Relaxed structures: Imma Zn2SnO4(001) [spinel (100)] on Imma SiB3(100)

2 cells of Zn2SnO4(001) on 1 of SiB3(100), with [100] along [001]; the film is strained by +3.6% and +0.6% in the plane and −2.4% along its normal. The learned potential PET-MAD placed the film on the substrate, for up to three pairs of terminations. DFT then relaxed up to 6 Å on each side of the interface, with the rest of the substrate held and the rest of the film rigid, and the same atoms of each slab alone.

The strained slab of Imma Zn2SnO4(001) [spinel (100)] alone (96 O, 24 Sn and 48 Zn atoms), relaxed in r2SCAN+rVV10:
168
Lattice="6.1996 0 0 0 12.5422 0 0 0 38.4" pbc="T T F"
O 4.525 1.798 7.331
O 4.53 4.931 7.291
O 4.525 8.069 7.33
O 4.529 11.203 7.292
Zn 3.491 0.229 7.604
Zn 3.491 3.382 7.635
Zn 3.491 6.5 7.603
Zn 3.491 9.653 7.633
Zn 0.151 1.651 7.808
Zn 0.151 7.922 7.809
O 1.48 0.106 7.888
O 1.476 3.212 7.889
Zn 0.127 4.787 7.876
O 1.48 6.377 7.888
O 1.476 9.483 7.889
Zn 0.127 11.058 7.875
O 0.198 1.601 9.919
O 0.253 4.742 9.919
O 2.967 4.717 9.947
O 0.2 7.872 9.92
O 0.252 11.014 9.919
O 2.966 10.989 9.948
Sn 1.637 0.038 10.016
O 3.011 1.588 9.954
Sn 1.628 3.153 10.018
Sn 1.639 6.309 10.016
O 3.011 7.86 9.955
Sn 1.628 9.424 10.018
Zn 4.696 1.596 11.103
Zn 4.697 7.865 11.103
O 1.583 3.28 12.029
Zn 3.178 4.726 12.047
O 1.588 6.175 12.027
O 1.583 9.551 12.029
Zn 3.178 10.998 12.047
O 1.587 12.447 12.027
O 4.702 3.279 12.15
Zn 0.03 4.732 12.057
O 4.702 6.18 12.149
O 4.703 9.549 12.149
Zn 0.029 11.003 12.057
O 4.702 12.453 12.149
Zn 1.597 1.592 13.029
Zn 1.597 7.863 13.029
Sn 4.697 0.024 14.184
O 3.284 1.592 14.173
O 6.11 1.592 14.173
Sn 4.697 3.16 14.185
O 3.284 4.727 14.196
O 6.111 4.728 14.196
Sn 4.697 6.295 14.184
O 3.284 7.863 14.173
O 6.11 7.863 14.173
Sn 4.697 9.431 14.185
O 3.284 10.998 14.196
O 6.111 10.999 14.196
Zn 1.597 4.727 15.339
Zn 1.597 10.998 15.339
O 4.697 0.148 16.215
O 4.697 3.036 16.215
O 4.697 6.419 16.215
O 4.697 9.307 16.215
Zn 0.046 1.591 16.298
Zn 3.146 1.592 16.296
Zn 0.046 7.862 16.298
Zn 3.146 7.863 16.296
O 1.597 0.147 16.38
O 1.597 3.036 16.38
O 1.597 6.418 16.38
O 1.597 9.307 16.38
Zn 4.697 4.727 17.255
Zn 4.697 10.998 17.255
Sn 1.598 0.024 18.41
O 0.184 1.592 18.421
O 3.011 1.592 18.421
Sn 1.597 3.16 18.409
O 0.184 4.727 18.398
O 3.011 4.727 18.398
Sn 1.598 6.295 18.41
O 0.184 7.863 18.421
O 3.011 7.863 18.421
Sn 1.597 9.431 18.409
O 0.184 10.998 18.398
O 3.011 10.998 18.398
Zn 4.697 1.592 19.564
Zn 4.697 7.863 19.564
O 1.597 3.283 20.441
O 1.597 6.171 20.44
O 1.597 9.554 20.441
O 1.597 12.442 20.44
Zn 0.046 4.727 20.522
Zn 3.146 4.727 20.523
Zn 0.046 10.998 20.522
Zn 3.146 10.998 20.523
O 4.697 3.282 20.605
O 4.697 6.172 20.605
O 4.697 9.553 20.605
O 4.697 12.443 20.605
Zn 1.597 1.592 21.48
Zn 1.597 7.863 21.48
Sn 4.697 0.024 22.635
O 3.284 1.592 22.624
O 6.11 1.592 22.624
Sn 4.697 3.16 22.636
O 3.284 4.727 22.646
O 6.111 4.728 22.646
Sn 4.697 6.295 22.635
O 3.284 7.863 22.624
O 6.11 7.863 22.624
Sn 4.697 9.431 22.636
O 3.284 10.998 22.646
O 6.111 10.999 22.646
Zn 1.597 4.727 23.79
Zn 1.597 10.998 23.79
O 4.697 0.148 24.666
Zn 0.046 1.591 24.748
Zn 3.146 1.592 24.747
O 4.697 3.036 24.665
O 4.697 6.419 24.666
Zn 0.046 7.862 24.748
Zn 3.146 7.863 24.747
O 4.697 9.307 24.665
O 1.597 0.147 24.831
O 1.597 3.036 24.83
O 1.597 6.418 24.831
O 1.597 9.307 24.83
Zn 4.697 4.727 25.706
Zn 4.697 10.998 25.706
O 0.197 1.591 26.84
O 2.997 1.591 26.84
O 0.195 4.726 26.848
O 2.998 4.727 26.847
O 0.197 7.862 26.84
O 2.997 7.862 26.84
O 0.195 10.997 26.848
O 2.998 10.998 26.847
Sn 1.597 0.023 26.861
Sn 1.597 3.158 26.861
Sn 1.597 6.294 26.861
Sn 1.597 9.43 26.861
Zn 4.696 1.59 27.915
Zn 4.696 7.861 27.915
O 1.593 3.26 28.904
O 4.693 3.279 28.912
O 1.595 6.191 28.904
O 4.693 6.173 28.914
O 1.593 9.531 28.904
O 4.693 9.55 28.912
O 4.693 12.444 28.914
O 1.595 12.462 28.904
Zn 0.077 4.726 28.978
Zn 3.107 4.726 28.983
Zn 0.077 10.997 28.978
Zn 3.107 10.997 28.983
Zn 1.596 1.589 30.022
Zn 1.596 7.86 30.022
Sn 4.695 0.032 30.915
Sn 4.695 3.149 30.914
Sn 4.695 6.303 30.915
Sn 4.695 9.42 30.914
O 3.348 1.59 31.119
O 6.041 1.59 31.116
O 3.38 4.725 31.08
O 6.009 4.726 31.079
O 3.348 7.861 31.119
O 6.041 7.861 31.116
O 3.38 10.996 31.08
O 6.009 10.997 31.079
